Relaxed structures from a DFT study of gaseous WO(NH2); name: amidooxotungsten

They can include metastable forms and fragments. An ion may have rearranged or come apart. Learned potentials proposed many of the starting structures.

The neutral form of WO(NH2) (2 H, 1 N, 1 O and 1 W atoms, quartet), relaxed in ωB97X-D3(BJ):
5
pbc="F F F"
W 1.082 0.091 -0.514
O 1.928 -1.245 -1.128
N -0.663 0.312 0.37
H -1.356 -0.384 0.604
H -0.99 1.227 0.667

The cation of WO(NH2) (2 H, 1 N, 1 O and 1 W atoms, charge +1, triplet), relaxed in ωB97X-D3(BJ):
5
pbc="F F F"
W 1.191 0.446 -0.235
O 1.604 -0.799 -1.241
N -0.554 0.191 0.444
H -0.946 -0.728 0.631
H -1.295 0.889 0.401

The anion of WO(NH2) (2 H, 1 N, 1 O and 1 W atoms, charge -1, triplet), relaxed in ωB97X-D3(BJ):
5
pbc="F F F"
W 1.042 -0.077 -0.529
O 1.961 -1.376 -1.2
N -0.69 0.338 0.396
H -1.484 -0.204 0.695
H -0.829 1.318 0.637
